BaPtGaGe2 (I4mm)

This crystal was built from BaPtGaSn2 (I4mm; itself a constructed crystal) by replacing Sn by Ge.

Structure relaxed by r2SCAN in our DFT code. Relaxed separately: the hybrid HSE06 (our DFT code), PBEsol (our DFT code) and the machine-learned potential MACE-MPA-0.

Computing times, on virtual CPUs of a shared AMD EPYC server
Method | k-points | One run
r2SCAN (our DFT code) | 9×9×9 | 67 s on 1 CPU
r2SCAN (GPAW) | 9×9×9 | not given
PBEsol (our DFT code) | 9×9×9 | 50 s on 1 CPU
r2SCAN+SOC (our DFT code) | 9×9×9 | 2.7 min on 1 CPU
OFR2 (VASP) | 9×9×9 | not given
HSE06 (our DFT code) | 9×9×9 | 80 s on 8 CPUs
MACE-MPA-0 | n/a | under 1 s on 1 CPU
One run is the wall time to compute the 5-atom cell from scratch, at fixed geometry with those k-points, plus any analysis of its bands, orbitals and charges, which differs between methods.

HSE06 tends to make a metal's bands too wide and its moments too large, so a GGA is often nearer to measurement. The density of states is a broadened average over interpolated bands, and can be 20% or more from the value at the Fermi level itself.

The crystal is tetragonal (I4mm). Its primitive cell in JSON:
{"lattice_angstrom": [[-4.5824, 0.0, 0.0], [0.0, 4.5824, 0.0], [2.2912, -2.2912, -5.1752]], "species": ["Ga", "Ge", "Ge", "Ba", "Pt"], "fractional": [[0.4007, 0.4007, 0.8014], [0.7538, 0.2538, 0.5076], [0.2538, 0.7538, 0.5076], [0.0022, 0.0022, 0.0044], [0.6482, 0.6482, 0.2964]]}

Property | r2SCAN | HSE06 | PBEsol | MACE-MPA-0
Formation energy (eV/atom) | −0.696 | −0.710 | −0.702 | −0.658
Volume per atom (Å³) | 21.73 | 21.67 | 21.17 | 22.24
Bulk modulus (GPa) | n/a | n/a | n/a | 68
Density of states within 0.4 eV of E_F (states/eV per atom) | 0.32 | 0.27 | 0.34 | n/a

It has no band gap in r2SCAN. It has none in HSE06 either.

At 0 K, MACE-MPA-0 finds no imaginary vibration in a supercell of 40 atoms.